Relaxed surfaces of Zr4CN (C2/m)

Miller indices refer to the conventional cell with roughly a = 11.9 Å, b = 3.3 Å, c = 5.7 Å, beta = 118.5°. A slab's termination, or an adsorbate's site, needn't be the most stable one. Unless it was free, the lattice is the bulk crystal's, which may come from another functional.

A (111) slab (5 C, 5 N and 20 Zr atoms, net moment 7 μB), relaxed in r2SCAN:
30
Lattice="6.2997 0 0 -1.7494 6.3671 0 0 0 25.572" pbc="T T F"
Zr 2.633 2.399 7.655
C 3.63 4.393 7.749
Zr 1.745 5.607 7.672
N 4.498 1.219 7.795
Zr 0.149 0.043 8.027
Zr -0.729 3.215 8.07
Zr 4.295 1.161 10.093
Zr 3.411 4.339 10.084
N 5.412 3.182 10.275
C 4.534 6.362 10.276
Zr 1.068 2.005 10.453
Zr 0.183 5.189 10.459
Zr 5.232 3.14 12.547
Zr 4.348 6.307 12.562
C 0.868 1.957 12.786
N -0.006 5.14 12.786
Zr 2.804 0.773 13.025
Zr 1.939 3.973 13.01
Zr 0.669 1.909 15.119
Zr -0.195 5.092 15.113
N 2.624 0.731 15.297
C 1.753 3.919 15.296
Zr 3.742 2.752 15.479
Zr 2.876 5.941 15.488
Zr 2.466 0.698 17.502
Zr 1.588 3.87 17.545
N 3.539 2.695 17.777
C 2.657 5.887 17.823
Zr 5.404 1.514 17.917
Zr 4.542 4.674 17.9

A (100) slab (2 C, 2 N and 8 Zr atoms, net moment 5.5 μB), relaxed in r2SCAN:
12
Lattice="3.3076 0 0 0 5.7149 0 0 0 22.9056" pbc="T T F"
Zr 0 3.851 7.545
Zr 1.654 0.976 7.568
N 0 0.027 8.782
C 1.654 2.893 8.761
Zr 0 1.929 10.065
Zr 1.654 4.803 10.053
Zr 1.654 1.013 12.841
Zr 0 3.854 12.853
C 0 0.049 14.145
N 1.654 2.915 14.124
Zr 0 1.966 15.338
Zr 1.654 4.806 15.36

A (20-1) slab (3 C, 3 N and 12 Zr atoms, net moment 4.3 μB), relaxed in r2SCAN with the first 6 atoms held:
18
Lattice="3.3076 0 0 1.6538 6.0522 0 0 0 28.1277" pbc="T T F"
Zr 1.654 3.765 12.552
C 3.308 5.343 12.803
Zr 3.308 0.869 13.054
Zr 3.308 5.118 15.082
N 3.308 0.627 15.329
Zr 1.654 2.188 15.576
Zr 1.654 1.12 7.654
C 3.308 2.634 7.765
Zr 1.654 4.19 8.061
Zr 3.308 2.397 10.086
N 1.654 4 10.288
Zr 3.308 5.57 10.499
Zr 3.308 0.417 17.666
C 1.654 1.993 17.846
Zr 3.308 3.613 18.026
Zr 1.654 1.827 20.062
N 3.308 3.399 20.335
Zr 1.654 4.862 20.455

A (001) slab (3 C, 3 N and 12 Zr atoms, net moment 3.7 μB), relaxed in r2SCAN with the first 6 atoms held:
18
Lattice="3.3076 0 0 1.6538 6.0788 0 0 0 29.0261" pbc="T T F"
N 3.308 4.722 12.53
Zr 3.308 2.697 13.594
Zr 1.654 5.386 13.965
C 1.654 3.366 15.045
Zr 1.654 1.346 16.125
Zr 3.308 4.035 16.496
N 1.654 1.18 7.784
Zr 3.308 5.419 8.629
Zr 3.308 1.978 8.74
C 3.308 0.014 9.971
Zr 1.654 4.036 11.098
Zr 1.654 0.664 11.484
N 3.308 1.998 17.525
Zr 1.654 6.047 18.611
Zr 1.654 2.663 19.001
C 1.654 0.627 20.056
Zr 3.308 4.624 21.002
Zr 3.308 1.308 21.407

A (60-1) slab (12 C, 12 N and 48 Zr atoms, net moment 16.9 μB), relaxed in r2SCAN:
72
Lattice="3.3076 0 0 0 30.4596 0 0 0 27.0458" pbc="T T F"
Zr 0 4.032 7.786
Zr 1.654 19.18 7.799
N 1.654 2.725 8.491
N 0 17.906 8.542
Zr 1.654 6.707 8.716
Zr 0 13.852 8.653
Zr 0 21.923 8.681
Zr 1.654 28.97 8.65
Zr 0 1.386 9.262
Zr 1.654 16.597 9.394
C 0 5.378 9.53
C 1.654 20.607 9.494
Zr 0 9.41 9.705
Zr 1.654 24.658 9.69
C 0 29.592 9.878
Zr 1.654 4.003 10.432
Zr 0 19.263 10.424
N 1.654 8.069 10.517
N 0 23.303 10.468
Zr 1.654 12.109 10.676
Zr 0 27.309 10.733
Zr 1.654 21.971 11.331
Zr 0 6.73 11.37
C 0 10.726 11.538
C 1.654 25.927 11.549
Zr 0 14.75 11.614
Zr 1.654 29.929 11.594
Zr 1.654 9.374 12.383
Zr 0 24.568 12.377
N 1.654 13.397 12.542
N 0 28.572 12.613
Zr 0 2.159 12.652
Zr 1.654 17.383 12.67
Zr 0 12.058 13.393
Zr 1.654 27.251 13.417
C 1.654 0.824 13.508
C 0 16.051 13.538
Zr 0 20.082 13.629
Zr 1.654 4.816 13.653
Zr 1.654 14.715 14.394
N 1.654 18.762 14.433
Zr 0 29.95 14.375
N 0 3.477 14.504
Zr 0 7.5 14.663
Zr 1.654 22.765 14.669
Zr 1.654 2.124 15.432
C 1.654 6.148 15.508
Zr 0 17.404 15.452
C 0 21.406 15.497
Zr 1.654 10.145 15.676
Zr 0 25.363 15.715
Zr 1.654 20.025 16.313
Zr 0 4.766 16.369
N 0 8.805 16.529
Zr 0 12.872 16.614
N 1.654 24.031 16.578
Zr 1.654 28.071 16.622
C 1.654 17.741 17.168
Zr 1.654 7.464 17.341
Zr 0 22.676 17.356
C 1.654 11.496 17.515
C 0 26.727 17.552
Zr 0 0.277 17.651
Zr 1.654 15.488 17.783
Zr 0 10.168 18.33
Zr 1.654 3.022 18.392
Zr 0 18.364 18.396
Zr 1.654 25.411 18.364
N 1.654 29.427 18.504
N 0 14.149 18.555
Zr 0 28.153 19.247
Zr 1.654 12.842 19.26

A (60-1) slab (6 C, 6 N and 24 Zr atoms, net moment 10.7 μB), relaxed in r2SCAN with the first 16 atoms held:
36
Lattice="3.3076 0 0 1.6538 15.2298 0 0 0 27.7524" pbc="T T F"
C 3.308 6.995 11.363
Zr 3.308 11.002 11.515
Zr 1.654 5.648 12.222
N 1.654 9.67 12.367
Zr 1.654 13.693 12.511
Zr 3.308 8.338 13.218
C 3.308 12.346 13.37
Zr 1.654 1.123 13.523
Zr 1.654 10.998 14.23
N 1.654 15.021 14.374
Zr 3.308 3.814 14.519
Zr 3.308 13.689 15.226
C 1.654 2.467 15.378
Zr 1.654 6.474 15.531
Zr 3.308 1.119 16.237
N 3.308 5.142 16.382
Zr 3.308 0.181 7.687
N 3.308 14.109 8.445
Zr 1.654 2.928 8.556
Zr 1.654 12.892 9.323
C 3.308 1.622 9.368
Zr 3.308 5.621 9.563
Zr 1.654 0.273 10.314
N 1.654 4.31 10.357
Zr 1.654 8.352 10.53
Zr 3.308 2.983 11.216
Zr 3.308 9.169 16.518
Zr 1.654 3.798 17.198
C 1.654 7.804 17.402
Zr 1.654 11.848 17.448
Zr 3.308 6.489 18.205
N 3.308 10.515 18.353
Zr 3.308 14.453 18.469
Zr 1.654 9.212 19.175
C 1.654 13.2 19.369
Zr 3.308 11.861 20.097

A (40-1) slab (4 C, 4 N and 16 Zr atoms, net moment 4 μB), relaxed in r2SCAN with the first 10 atoms held:
24
Lattice="3.3076 0 0 1.6538 10.0811 0 0 0 26.7581" pbc="T T F"
N 1.654 1.634 11.102
Zr 3.308 0.16 11.671
Zr 1.654 5.548 12.045
C 3.308 4.056 12.619
Zr 1.654 2.565 13.192
Zr 3.308 7.953 13.566
N 1.654 6.478 14.135
Zr 3.308 5.003 14.704
Zr 3.308 0.31 15.078
C 3.308 8.9 15.652
Zr 1.654 8.222 7.66
N 3.308 6.797 8.141
Zr 1.654 5.436 8.764
Zr 1.654 0.699 9.056
C 1.654 9.315 9.572
Zr 3.308 7.791 10.252
Zr 3.308 3.13 10.563
Zr 1.654 7.391 16.195
Zr 1.654 2.734 16.516
N 3.308 1.237 17.15
Zr 3.308 9.845 17.69
Zr 3.308 5.088 18.031
C 1.654 3.678 18.663
Zr 3.308 2.221 19.11

A (31-1) slab (5 C, 5 N and 20 Zr atoms, net moment 4.9 μB), relaxed in r2SCAN with the first 12 atoms held:
30
Lattice="6.2741 0 0 1.7053 6.3791 0 0 0 26.547" pbc="T T F"
Zr 3.444 2.469 11.114
Zr 4.313 5.665 11.115
Zr 5.62 0.179 11.466
Zr 6.489 3.375 11.466
N 3.678 0.707 12.554
C 4.53 3.896 12.554
Zr 1.736 1.234 13.642
Zr 2.572 4.417 13.641
Zr 4.748 2.127 13.993
Zr 5.617 5.323 13.993
N 2.806 2.655 15.081
C 3.659 5.844 15.081
C 6.086 0.043 7.739
N 6.983 3.241 7.79
Zr 5.225 3.706 8.631
Zr 4.313 0.514 8.653
Zr 1.057 1.44 8.744
Zr 1.904 4.613 8.76
C 5.431 1.951 9.979
N 6.281 5.115 9.976
Zr 0.855 3.188 16.169
Zr 7.96 6.371 16.175
Zr 3.034 0.891 16.544
Zr 3.885 4.072 16.534
C 1.059 1.42 17.594
N 1.919 4.605 17.576
Zr 6.184 5.119 18.544
Zr 5.341 1.995 18.571
Zr 2.116 2.859 18.944
Zr 2.975 6.019 18.93

A (30-1) slab (6 C, 6 N and 24 Zr atoms, net moment 2.3 μB), relaxed in r2SCAN:
36
Lattice="3.3076 0 0 0 15.6158 0 0 0 25.3359" pbc="T T F"
Zr 0 3.486 7.604
Zr 0 11.537 7.665
N 1.654 1.967 7.809
C 1.654 9.995 7.782
Zr 0 8.474 8.12
Zr 0 0.512 8.161
Zr 1.654 5.691 9.434
Zr 1.654 13.589 9.56
C 0 4.128 9.694
N 0 12.014 9.795
Zr 1.654 2.519 10.068
Zr 1.654 10.427 10.08
Zr 0 7.767 11.316
Zr 0 0.035 11.451
N 1.654 6.222 11.631
C 1.654 14.082 11.769
Zr 0 4.66 11.927
Zr 0 12.496 12.013
Zr 1.654 9.88 13.323
Zr 1.654 2.1 13.409
C 0 8.294 13.567
N 0 0.539 13.705
Zr 1.654 6.726 13.884
Zr 1.654 14.609 14.02
Zr 0 4.241 15.268
Zr 0 11.949 15.256
N 1.654 10.362 15.541
C 1.654 2.632 15.642
Zr 0 8.788 15.776
Zr 0 1.069 15.901
Zr 1.654 6.249 17.175
Zr 1.654 13.902 17.216
N 0 4.794 17.527
C 0 12.382 17.554
Zr 1.654 3.274 17.732
Zr 1.654 10.839 17.671

A (001) slab (6 C, 6 N and 24 Zr atoms, net moment 6.8 μB), relaxed in r2SCAN:
36
Lattice="3.3076 0 0 0 12.1575 0 0 0 30.0898" pbc="T T F"
N 1.654 1.233 7.799
Zr 1.654 11.519 8.598
Zr 0 5.442 8.696
Zr 0 2.027 8.75
Zr 1.654 8.15 9.096
C 0 0.031 9.96
C 1.654 6.085 10.057
Zr 1.654 4.057 11.09
Zr 0 10.118 11.071
Zr 1.654 0.677 11.475
Zr 0 6.741 11.495
N 1.654 10.83 12.51
N 0 4.688 12.565
Zr 0 2.679 13.624
Zr 1.654 8.785 13.558
Zr 0 11.472 13.934
Zr 1.654 5.372 13.973
C 0 9.447 15.027
C 1.654 3.363 15.063
Zr 0 7.438 16.117
Zr 1.654 1.339 16.156
Zr 0 4.026 16.532
Zr 1.654 10.131 16.466
N 1.654 8.123 17.524
N 0 1.981 17.58
Zr 1.654 6.069 18.594
Zr 0 12.133 18.615
Zr 1.654 2.693 19.019
Zr 0 8.754 19
C 0 6.726 20.033
C 1.654 0.622 20.13
Zr 0 4.66 20.994
Zr 1.654 10.783 21.34
Zr 1.654 7.369 21.394
Zr 0 1.292 21.492
N 0 11.578 22.291

A (510) slab (6 C, 6 N and 24 Zr atoms, net moment 4.6 μB), relaxed in r2SCAN with the first 14 atoms held:
36
Lattice="5.7149 0 0 -2.8293 9.8489 0 0 0 25.2203" pbc="T T F"
Zr -0.903 5.118 10.533
Zr 1.032 9.42 11.094
N 2.914 1.647 11.257
Zr 1.966 3.723 11.421
Zr -1.813 8.025 11.981
C 0.056 0.259 12.156
Zr 4.811 2.341 12.33
Zr 1.032 6.643 12.89
N 0.084 8.719 13.054
Zr 1.966 0.946 13.218
Zr 3.902 5.248 13.778
C 2.942 7.331 13.952
Zr 1.982 9.413 14.127
Zr 1.032 3.866 14.687
Zr 3.835 5.301 7.639
N 3.104 7.288 7.898
Zr 2.086 9.108 8.019
Zr 0.977 3.778 8.417
C 0.032 5.804 8.555
Zr -0.779 7.903 8.886
Zr 3.853 2.349 9.341
N 2.907 4.443 9.427
Zr 1.94 6.519 9.658
Zr 0.997 0.926 10.184
C 0.046 3.025 10.328
N 0.098 5.941 14.856
Zr -0.849 8.034 15
Zr 3.9 2.452 15.619
C 2.946 4.549 15.844
Zr 1.986 6.648 15.893
Zr 0.896 1.086 16.322
N 0.105 3.183 16.586
Zr -0.813 5.211 16.741
Zr 0.859 9.646 17.253
C 2.698 1.692 17.403
Zr 1.907 3.693 17.628

A (31-1) slab (10 C, 10 N and 40 Zr atoms, net moment 7 μB), relaxed in r2SCAN:
60
Lattice="6.6031 0 0 -3.2406 12.1225 0 0 0 27.6343" pbc="T T F"
C 0.005 0.138 7.753
N 3.334 0.118 7.799
Zr 0.007 2.011 8.615
Zr 3.328 1.967 8.597
Zr -1.555 11.42 8.737
Zr -1.635 8.011 8.756
Zr 1.679 8.013 8.761
Zr 1.714 11.427 8.769
Zr 0.002 5.354 9.113
Zr 3.347 5.351 9.145
C 1.683 1.31 9.953
N 4.959 1.31 9.955
C 0.025 7.397 10.114
N 3.324 7.394 10.125
Zr 1.672 3.378 11.065
Zr 4.982 3.375 11.074
Zr 0.022 9.443 11.125
Zr 3.331 9.423 11.144
Zr 3.328 0.637 11.446
Zr 0.019 0.661 11.439
Zr -1.629 6.75 11.542
Zr 1.681 6.733 11.539
N 0.026 2.641 12.521
C 3.329 2.644 12.514
N -1.622 8.798 12.617
C 1.678 8.801 12.612
Zr 0.035 4.655 13.597
Zr 3.328 4.673 13.586
Zr -1.616 10.796 13.692
Zr 1.681 10.816 13.688
Zr 1.677 1.992 13.943
Zr 4.983 1.972 13.946
Zr 0.026 8.134 14.037
Zr 3.336 8.115 14.048
N 1.683 3.99 15.017
C 4.986 3.987 15.023
N 0.035 10.147 15.113
C 3.334 10.144 15.12
Zr 1.69 6.039 16.093
Zr 4.983 6.055 16.096
Zr 3.283 0.005 16.195
Zr 6.577 0.028 16.188
Zr 0.039 3.345 16.509
Zr 3.333 3.365 16.491
Zr -1.611 9.41 16.569
Zr 1.682 9.413 16.561
C 0.036 5.391 17.521
N 3.34 5.394 17.509
C -1.622 11.479 17.682
N 1.705 11.479 17.679
Zr 0.058 7.434 18.521
Zr 3.317 7.437 18.489
Zr 1.616 1.368 18.898
Zr 4.95 1.361 18.865
Zr 1.696 4.777 18.879
Zr 4.985 4.776 18.873
Zr 0.054 10.777 19.019
Zr 3.336 10.821 19.037
N -0.032 0.548 19.835
C 3.296 0.528 19.881
